Relaxed point defects in GeAlAsO6 (P42nm)

Each is one defect in a periodic cell, named by the atoms that it adds and removes. Nearby atoms may have rearranged, and its site needn't be the most stable one. Unless it was free, the lattice is the bulk crystal's, which may come from another functional.

One interstitial F atom (Al10As10FGe10O60, charge -1), loosely relaxed in r2SCAN:
91
Lattice="4.374 0 -8.5064 8.748 4.374 0 4.374 -8.748 0" pbc="T T T"
O 7.392 -5.718 -8.486
Ge 8.771 -4.4 -8.489
Ge 13.138 -4.383 -8.505
O 10.117 -3.056 -8.484
O 14.478 -3.032 -8.487
O 7.406 -1.357 -8.481
O 11.766 -1.363 -8.499
Ge 4.388 -0.013 -8.498
O 14.481 1.323 -8.48
O 11.773 3.033 -8.49
O 8.038 0.914 -7.167
O 7.898 -7.835 -7.088
As 11.015 -6.616 -7.137
O 9.618 -5.321 -7.071
O 13.991 -5.27 -7.094
O 7.903 -3.496 -7.093
O 12.261 -3.509 -7.094
As 6.562 -2.189 -7.103
As 10.946 -2.2 -7.101
As 15.285 -2.168 -7.105
O 5.213 -0.923 -7.098
O 9.649 -0.895 -7.096
O 13.944 -0.898 -7.121
O 12.255 0.864 -7.093
As 10.954 2.178 -7.104
O 6.118 1.027 -5.864
O 11.767 -5.721 -5.728
O 7.217 -5.572 -5.748
Al 8.754 -4.405 -5.672
Al 13.119 -4.395 -5.678
O 5.728 -3.038 -5.715
O 10.102 -3.031 -5.731
O 14.463 -3.046 -5.73
O 7.419 -1.353 -5.725
O 11.791 -1.36 -5.712
Al 8.752 0.007 -5.694
Al 13.136 -0.015 -5.684
O 10.115 1.333 -5.711
O 11.788 3.021 -5.733
Al 4.391 0.122 -5.649
F 8.879 -6.79 -4.95
Ge 6.57 -6.597 -4.256
Ge 10.858 -6.602 -4.303
Ge 6.561 -2.18 -4.259
Ge 10.956 2.19 -4.252
O 5.213 -5.223 -4.217
O 9.78 -4.978 -4.179
O 12.278 -3.551 -4.23
O 7.905 -3.541 -4.226
Ge 10.936 -2.201 -4.249
O 5.209 -0.813 -4.235
O 9.597 -0.848 -4.246
O 7.933 0.831 -4.216
O 12.291 0.818 -4.239
O 9.586 3.519 -4.227
O 3.201 0.518 -4.116
O 7.492 -5.733 -2.868
O 11.825 -5.728 -2.852
As 8.762 -0.001 -2.859
O 5.618 -7.405 -2.818
As 4.378 -4.389 -2.846
As 13.109 -4.4 -2.843
As 8.783 -4.345 -2.846
O 5.684 -3.061 -2.843
O 10.039 -2.986 -2.798
O 3.113 -1.446 -2.783
O 7.445 -1.325 -2.84
O 11.818 -1.317 -2.833
As 4.324 -0.053 -2.838
O 5.649 1.304 -2.845
O 10.075 1.288 -2.837
Al 6.568 -6.58 -1.454
O 5.243 -5.22 -1.459
O 9.611 -5.206 -1.461
O 7.903 -3.551 -1.462
O 12.267 -3.555 -1.451
O 5.236 -0.864 -1.47
O 9.593 -0.836 -1.458
O 3.527 0.805 -1.455
O 7.906 0.835 -1.471
Al 6.576 2.187 -1.452
O 9.599 3.513 -1.464
O 3.541 -3.572 -1.44
Al 2.189 -2.231 -1.415
Al 6.568 -2.209 -1.438
Al 10.948 -2.175 -1.423
O 5.762 -7.432 -0.005
O 7.406 -5.721 -0.008
Ge 4.429 -0.025 -0.019
Ge 8.73 -0.003 -0.01
O 5.78 1.33 -0.007

One interstitial F atom (Al10As10FGe10O60, charge +1), loosely relaxed in r2SCAN:
91
Lattice="4.374 0 -8.5064 8.748 4.374 0 4.374 -8.748 0" pbc="T T T"
O 11.803 -5.712 -8.501
O 10.104 -3.008 -8.502
O 7.453 -1.432 -8.463
O 11.769 -1.328 -8.502
O 14.49 1.332 -8.492
O 10.074 1.353 -8.49
O 11.758 2.986 -8.504
O 5.573 -0.142 -7.664
O 7.832 -7.856 -7.13
O 9.678 -5.248 -7.115
O 14.005 -5.223 -7.119
O 7.941 -3.573 -7.103
O 12.254 -3.483 -7.117
As 6.669 -2.347 -7.077
As 10.939 -2.167 -7.119
As 15.302 -2.143 -7.125
O 13.996 -0.857 -7.119
O 9.624 -0.848 -7.1
O 7.845 0.909 -7.121
O 12.242 0.893 -7.093
As 10.9 2.173 -7.092
As 11.036 -6.45 -7.042
O 5.211 -1.221 -6.81
O 10.106 -7.354 -5.734
O 7.428 -5.711 -5.739
O 11.829 -5.677 -5.683
Al 8.792 -4.388 -5.679
Al 13.155 -4.321 -5.715
O 5.812 -3.147 -5.684
O 10.106 -3.015 -5.736
O 14.465 -2.987 -5.744
O 7.454 -1.389 -5.725
O 11.78 -1.326 -5.738
Al 4.348 0.044 -5.675
Al 8.737 -0.005 -5.692
Al 13.125 0.002 -5.697
O 10.062 1.354 -5.72
O 11.737 3.055 -5.73
Ge 6.559 -6.53 -4.284
O 12.294 -3.504 -4.266
Ge 6.573 -2.178 -4.257
Ge 10.94 -2.157 -4.275
O 12.29 0.873 -4.263
Ge 10.93 2.2 -4.26
O 9.603 3.566 -4.276
O 7.902 -7.891 -4.243
Ge 10.937 -6.551 -4.234
O 5.201 -5.205 -4.245
O 9.622 -5.191 -4.242
O 7.942 -3.523 -4.243
O 5.208 -0.82 -4.239
O 9.589 -0.812 -4.244
O 7.888 0.84 -4.25
O 5.7 -7.401 -2.87
O 7.481 -5.659 -2.891
O 11.809 -5.671 -2.85
As 13.143 -4.352 -2.921
As 4.373 -4.337 -2.88
As 8.777 -4.334 -2.87
O 5.69 -3.036 -2.857
O 10.06 -3.02 -2.86
O 11.803 -1.264 -2.868
As 4.358 -0.001 -2.857
As 8.743 0.019 -2.864
O 10.047 1.337 -2.851
O 3.045 -1.295 -2.841
O 7.439 -1.294 -2.849
O 5.658 1.322 -2.842
O 12.234 -3.456 -1.563
Al 6.632 -6.474 -1.523
O 5.257 -5.167 -1.521
O 9.606 -5.19 -1.479
O 3.536 -3.519 -1.485
O 7.909 -3.518 -1.481
Al 10.908 -2.106 -1.469
O 5.207 -0.829 -1.475
O 9.577 -0.811 -1.476
O 3.493 0.841 -1.455
O 7.895 0.861 -1.478
Al 6.532 2.17 -1.453
O 9.539 3.578 -1.528
Al 2.164 -2.16 -1.43
Al 6.563 -2.169 -1.449
F 5.622 -7.106 -0.176
Ge 4.419 -4.377 -0.055
Ge 12.851 -4.347 -0.149
O 3.052 -5.706 -0.008
Ge 8.771 -4.331 -0.025
O 10.111 -2.991 -0.015
Ge 4.362 -0.015 -0.014
Ge 8.729 0.025 -0.014

One interstitial F atom (Al10As10FGe10O60, atomic moments summing to 0.9 μB), loosely relaxed in r2SCAN:
91
Lattice="4.374 0 -8.5064 8.748 4.374 0 4.374 -8.748 0" pbc="T T T"
O 7.426 -5.733 -8.49
O 10.106 -3.006 -8.5
O 14.495 -3.02 -8.495
O 7.398 -1.357 -8.483
O 11.784 -1.348 -8.492
Ge 8.74 -0.011 -8.5
O 10.082 1.34 -8.492
O 14.483 1.33 -8.489
O 11.768 3.009 -8.495
As 10.983 -6.482 -7.175
O 7.859 -7.92 -7.094
O 14.005 -5.249 -7.105
O 9.69 -5.143 -7.149
O 7.874 -3.518 -7.116
O 12.262 -3.5 -7.102
As 6.577 -2.209 -7.102
As 10.943 -2.184 -7.11
As 15.335 -2.191 -7.108
O 5.237 -0.907 -7.119
O 9.628 -0.864 -7.094
O 14.012 -0.888 -7.097
O 7.833 0.873 -7.079
O 12.253 0.864 -7.099
As 10.932 2.168 -7.113
O 9.831 -6.956 -5.866
O 7.434 -5.72 -5.729
O 11.824 -5.716 -5.734
Al 8.768 -4.353 -5.699
Al 13.149 -4.367 -5.69
O 5.726 -3.054 -5.728
O 10.103 -3.017 -5.721
O 14.495 -3.035 -5.722
O 7.491 -1.46 -5.717
O 11.784 -1.345 -5.723
Al 4.351 -0.11 -5.673
Al 8.752 -0.006 -5.678
Al 13.128 -0.013 -5.692
O 10.099 1.329 -5.726
O 11.751 3.002 -5.723
F 6.091 0.222 -5.189
Ge 6.594 -6.569 -4.269
Ge 10.96 -6.521 -4.254
Ge 10.946 -2.184 -4.257
O 7.953 -7.943 -4.25
O 5.223 -5.233 -4.247
O 9.618 -5.175 -4.224
O 7.927 -3.546 -4.231
O 12.298 -3.534 -4.24
Ge 6.556 -2.235 -4.244
O 9.59 -0.843 -4.23
O 12.296 0.826 -4.231
O 8.018 0.93 -4.219
Ge 10.931 2.166 -4.242
O 9.58 3.522 -4.236
O 4.979 -1.183 -4.094
O 5.713 -7.452 -2.861
O 7.459 -5.697 -2.854
As 4.397 -4.388 -2.857
As 13.132 -4.375 -2.852
O 7.405 -1.282 -2.866
O 5.711 1.277 -2.875
O 11.809 -5.67 -2.831
As 8.767 -4.366 -2.849
O 5.758 -3.158 -2.808
O 10.077 -3.055 -2.84
O 2.966 -1.282 -2.802
O 11.82 -1.31 -2.846
As 4.359 -0.062 -2.84
As 8.76 0.008 -2.85
O 10.084 1.287 -2.819
Al 6.57 -6.571 -1.466
O 5.216 -5.241 -1.469
O 9.606 -5.219 -1.474
O 3.548 -3.524 -1.479
O 7.94 -3.514 -1.466
O 12.296 -3.521 -1.47
O 9.588 -0.855 -1.467
O 3.546 0.836 -1.468
O 7.915 0.839 -1.462
O 9.576 3.526 -1.455
Al 2.174 -2.194 -1.423
Al 6.572 -2.185 -1.438
Al 10.953 -2.181 -1.441
O 5.204 -0.866 -1.445
Al 6.561 2.168 -1.442
O 5.736 -7.372 0
O 7.445 -5.712 -0.033
Ge 4.376 -4.354 -0.031
Ge 8.789 -4.352 -0.012
Ge 13.123 -4.374 -0.005
Ge 8.758 -0.008 -0.002
